Relaxed structures: NiAl with Au on 4 of 10 Ni sites

The cell and atoms relaxed within their starting symmetry. The learned potential PET-MAD chose the sites of any additives.

The crystal (Al10Au4Ni6), relaxed in r2SCAN:
{"group": "P-1", "cell": {"a": 6.578, "b": 6.587, "c": 6.865, "alpha": 67.5, "beta": 78.91, "gamma": 89.95}, "sites": [["Al", "2i", 0.0384, 0.0972, 0.2768], ["Al", "2i", 0.1526, 0.3209, 0.722], ["Al", "2i", 0.2369, 0.4841, 0.2781], ["Al", "2i", 0.3471, 0.7078, 0.723], ["Al", "2i", 0.4461, 0.8894, 0.2799], ["Au", "2i", 0.1975, 0.8801, 0.0046], ["Au", "2i", 0.3819, 0.3015, 0.0008], ["Ni", "1c", 0, 0.5, 0], ["Ni", "1h", 0.5, 0.5, 0.5], ["Ni", "2i", 0.1008, 0.7074, 0.4932], ["Ni", "2i", 0.3026, 0.1056, 0.4983]]}
